Relaxed structures: Pd(111) on Bi2O3(−101) (bismite structure)

The metal film is strained to fit the substrate, and the learned potential PET-MAD placed it. DFT then relaxed the substrate's upper half and the film's two nearest planes, with the rest of the film rigid.

The substrate's slab alone (32 Bi and 48 O atoms), relaxed in r2SCAN+rVV10:
80
Lattice="7.4915 0 0 0 16.1566 0 0 0 28.7523" pbc="T T F"
Bi 1.277 2.805 5.5
Bi 1.277 10.883 5.5
Bi 4.377 0.269 5.749
O 3.703 2.321 5.659
Bi 4.543 4.333 5.652
Bi 4.377 8.348 5.749
O 3.703 10.399 5.659
Bi 4.543 12.412 5.652
O 2.112 4.674 5.866
Bi 0.209 6.964 5.895
O 2.112 12.753 5.866
Bi 0.209 15.043 5.895
O 6.667 3.661 6.012
O 6.667 11.739 6.012
O 6.638 0.761 6.08
O 6.638 8.84 6.08
O 2.162 7.915 6.366
O 2.162 15.994 6.366
O 5.519 6.319 6.51
O 5.519 14.397 6.51
O 1.11 2.402 7.571
O 1.11 10.48 7.571
O 4.345 0.461 7.842
Bi 6.369 2.328 7.797
O 4.498 4.21 7.813
O 4.345 8.539 7.842
Bi 6.369 10.406 7.797
O 4.498 12.288 7.813
O 0.348 6.73 7.961
O 0.348 14.809 7.961
Bi 1.833 4.733 8.411
Bi 1.833 12.812 8.411
Bi 2.276 0.233 8.463
Bi 2.276 8.311 8.463
Bi 5.592 5.94 8.602
Bi 5.592 14.018 8.602
O 7.208 4.432 9.211
O 7.208 12.511 9.211
O 2.94 6.463 9.43
O 2.94 14.542 9.43
O 2.431 3.861 10.449
O 6.336 1.745 10.48
O 6.332 9.827 10.469
O 2.425 11.933 10.456
Bi 4.095 2.087 11.01
Bi 4.09 10.151 11.023
Bi 0.172 3.422 11.284
Bi 7.165 7.888 11.266
Bi 0.167 11.498 11.289
Bi 7.181 15.962 11.262
O 1.457 1.394 11.653
Bi 3.14 5.63 11.687
O 1.434 9.461 11.659
Bi 3.136 13.706 11.687
O 5.003 3.913 11.803
O 5.047 7.73 11.821
O 5.011 11.977 11.819
O 5.077 15.761 11.82
O 0.865 5.783 11.999
O 0.869 13.858 12.008
O 3.937 1.794 13.082
O 3.894 9.879 13.097
O 7.309 0.088 13.362
O 7.287 8.162 13.366
O 2.695 4.407 13.543
O 2.719 12.503 13.559
Bi 1.733 1.188 13.724
O 7.282 3.564 13.663
O 2.724 7.37 13.663
Bi 1.715 9.261 13.731
O 7.302 11.634 13.666
O 2.738 15.458 13.657
Bi 4.937 7.83 13.928
Bi 4.962 15.902 13.921
Bi 5.004 3.796 13.98
O 5.605 5.814 13.974
Bi 4.993 11.873 13.985
O 5.625 13.88 14.009
Bi 0.833 5.425 14.07
Bi 0.831 13.501 14.08

The substrate's slab alone (32 Bi and 48 O atoms), relaxed in r2SCAN+rVV10:
80
Lattice="7.4915 0 0 0 16.1566 0 0 0 28.7523" pbc="T T F"
Bi 1.277 2.805 5.5
Bi 1.277 10.883 5.5
Bi 4.377 0.269 5.749
O 3.703 2.321 5.659
Bi 4.543 4.333 5.652
Bi 4.377 8.348 5.749
O 3.703 10.399 5.659
Bi 4.543 12.412 5.652
O 2.112 4.674 5.866
Bi 0.209 6.964 5.895
O 2.112 12.753 5.866
Bi 0.209 15.043 5.895
O 6.667 3.661 6.012
O 6.667 11.739 6.012
O 6.638 0.761 6.08
O 6.638 8.84 6.08
O 2.162 7.915 6.366
O 2.162 15.994 6.366
O 5.519 6.319 6.51
O 5.519 14.397 6.51
O 1.11 2.402 7.571
O 1.11 10.48 7.571
O 4.345 0.461 7.842
Bi 6.369 2.328 7.797
O 4.498 4.21 7.813
O 4.345 8.539 7.842
Bi 6.369 10.406 7.797
O 4.498 12.288 7.813
O 0.348 6.73 7.961
O 0.348 14.809 7.961
Bi 1.833 4.733 8.411
Bi 1.833 12.812 8.411
Bi 2.276 0.233 8.463
Bi 2.276 8.311 8.463
Bi 5.592 5.94 8.602
Bi 5.592 14.018 8.602
O 7.208 4.432 9.211
O 7.208 12.511 9.211
O 2.94 6.463 9.43
O 2.94 14.542 9.43
O 6.336 1.756 10.455
O 2.433 3.868 10.466
O 6.337 9.834 10.455
O 2.433 11.946 10.466
Bi 4.056 2.132 11
Bi 4.055 10.21 11
Bi 7.166 7.902 11.238
Bi 7.166 15.98 11.238
Bi 0.159 3.424 11.282
Bi 0.159 11.502 11.282
O 1.459 1.398 11.634
O 1.459 9.476 11.634
Bi 3.128 5.668 11.691
Bi 3.128 13.747 11.691
O 5.016 3.924 11.804
O 5.068 7.685 11.805
O 5.015 12.002 11.804
O 5.068 15.763 11.805
O 0.862 5.79 11.998
O 0.862 13.868 11.998
O 3.91 1.813 13.067
O 3.909 9.892 13.068
O 7.289 0.11 13.338
O 7.289 8.188 13.338
O 2.71 4.433 13.553
O 2.737 7.378 13.616
O 2.71 12.512 13.554
O 2.737 15.457 13.616
Bi 1.731 1.187 13.705
O 7.298 3.561 13.663
Bi 1.731 9.265 13.706
O 7.298 11.64 13.663
Bi 4.966 7.833 13.903
Bi 4.966 15.912 13.903
Bi 4.988 3.81 13.972
O 5.624 5.816 13.998
Bi 4.988 11.888 13.972
O 5.624 13.894 13.998
Bi 0.827 5.42 14.068
Bi 0.827 13.499 14.068

The strained film alone (68 Pd atoms), relaxed in r2SCAN+rVV10:
68
Lattice="7.4915 0 0 0 16.1566 0 0 0 28.7523" pbc="T T F"
Pd 3.475 0.644 16.533
Pd 6.119 1.594 16.533
Pd 1.272 2.545 16.533
Pd 3.916 3.495 16.533
Pd 6.56 4.445 16.533
Pd 1.712 5.396 16.533
Pd 4.356 6.346 16.533
Pd 7.001 7.297 16.533
Pd 2.153 8.247 16.533
Pd 4.797 9.197 16.533
Pd 7.441 10.148 16.533
Pd 2.594 11.098 16.533
Pd 5.238 12.048 16.533
Pd 0.39 12.999 16.533
Pd 3.034 13.949 16.533
Pd 5.678 14.9 16.533
Pd 0.831 15.85 16.533
Pd 5.095 0.266 18.699
Pd 0.247 1.216 18.699
Pd 2.891 2.167 18.699
Pd 5.535 3.117 18.699
Pd 0.688 4.068 18.699
Pd 3.332 5.018 18.699
Pd 5.976 5.968 18.699
Pd 1.128 6.919 18.699
Pd 3.772 7.869 18.699
Pd 6.417 8.82 18.699
Pd 1.569 9.77 18.699
Pd 4.213 10.72 18.699
Pd 6.857 11.671 18.699
Pd 2.01 12.621 18.699
Pd 4.654 13.571 18.699
Pd 7.298 14.522 18.699
Pd 2.45 15.472 18.699
Pd 1.869 0.852 20.832
Pd 4.513 1.802 20.832
Pd 7.157 2.753 20.832
Pd 2.31 3.703 20.832
Pd 4.954 4.653 20.832
Pd 0.106 5.604 20.832
Pd 2.751 6.554 20.832
Pd 5.395 7.504 20.832
Pd 0.547 8.455 20.832
Pd 3.191 9.405 20.832
Pd 5.835 10.356 20.832
Pd 0.988 11.306 20.832
Pd 3.632 12.256 20.832
Pd 6.276 13.207 20.832
Pd 1.428 14.157 20.832
Pd 4.073 15.108 20.832
Pd 6.717 16.058 20.832
Pd 3.485 0.535 23.079
Pd 6.129 1.485 23.079
Pd 1.282 2.436 23.079
Pd 3.926 3.386 23.079
Pd 6.57 4.336 23.079
Pd 1.722 5.287 23.079
Pd 4.366 6.237 23.079
Pd 7.01 7.188 23.079
Pd 2.163 8.138 23.079
Pd 4.807 9.088 23.079
Pd 7.451 10.039 23.079
Pd 2.604 10.989 23.079
Pd 5.248 11.94 23.079
Pd 0.4 12.89 23.079
Pd 3.044 13.84 23.079
Pd 5.688 14.791 23.079
Pd 0.841 15.741 23.079
